Relaxed surfaces of GaZnNiCu (F-43m)

Miller indices refer to the conventional cell with roughly a = 5.8 Å. A slab's termination, or an adsorbate's site, needn't be the most stable one. Unless it was free, the lattice is the bulk crystal's, which may come from another functional.

A (110) slab (4 Cu, 4 Ga, 4 Ni and 4 Zn atoms), relaxed in r2SCAN:
16
Lattice="4.1015 0 0 0 5.8004 0 0 0 20.2922" pbc="T T F"
Ga 0 0.063 6.903
Zn 0 2.868 6.988
Cu 2.051 4.44 7.138
Ni 2.051 1.372 7.241
Cu 0 1.396 9.094
Ga 2.051 2.9 9.096
Ni 0 4.377 9.071
Zn 2.051 5.785 9.226
Zn 0 2.885 11.067
Ga 0 0 11.196
Ni 2.051 1.477 11.221
Cu 2.051 4.296 11.198
Ni 0 4.272 13.051
Cu 0 1.54 13.154
Zn 2.051 5.768 13.304
Ga 2.051 2.964 13.389

A (110) slab with H added as an adsorbate (8 Cu, 8 Ga, 1 H, 8 Ni and 8 Zn atoms), relaxed in r2SCAN with the first 16 atoms held:
33
Lattice="4.1015 5.8004 0 -4.1015 5.8004 0 0 0 20.2922" pbc="T T F"
Ga 0 0.063 5.653
Zn 0 2.868 5.738
Ga 0 5.864 5.653
Zn 0 8.668 5.738
Cu -2.051 4.44 5.888
Cu 2.051 4.44 5.888
Ni -2.051 7.172 5.991
Ni 2.051 7.172 5.991
Cu 0 1.396 7.844
Ga -2.051 2.9 7.846
Ga 2.051 2.9 7.846
Ni 0 4.377 7.821
Cu 0 7.196 7.844
Ni 0 10.177 7.821
Zn -2.051 5.785 7.976
Zn 2.051 5.785 7.976
Zn 0.022 2.84 9.837
Ga -4.084 5.793 9.887
Zn 0.023 8.718 9.858
Cu -2.017 4.301 9.959
Cu 2.063 4.298 9.958
Ga 0.017 5.796 9.966
Ni -2.016 7.254 9.981
Ni 2.062 7.253 9.996
Ni 0.012 4.182 11.816
Cu 0.006 7.395 11.932
Ni 0.017 10.213 11.877
Cu 0.015 1.445 11.962
Ga -2.043 2.948 12.145
Ga 2.077 2.968 12.15
Zn -1.944 5.754 12.08
Zn 1.968 5.754 12.059
H -3.813 5.716 12.821
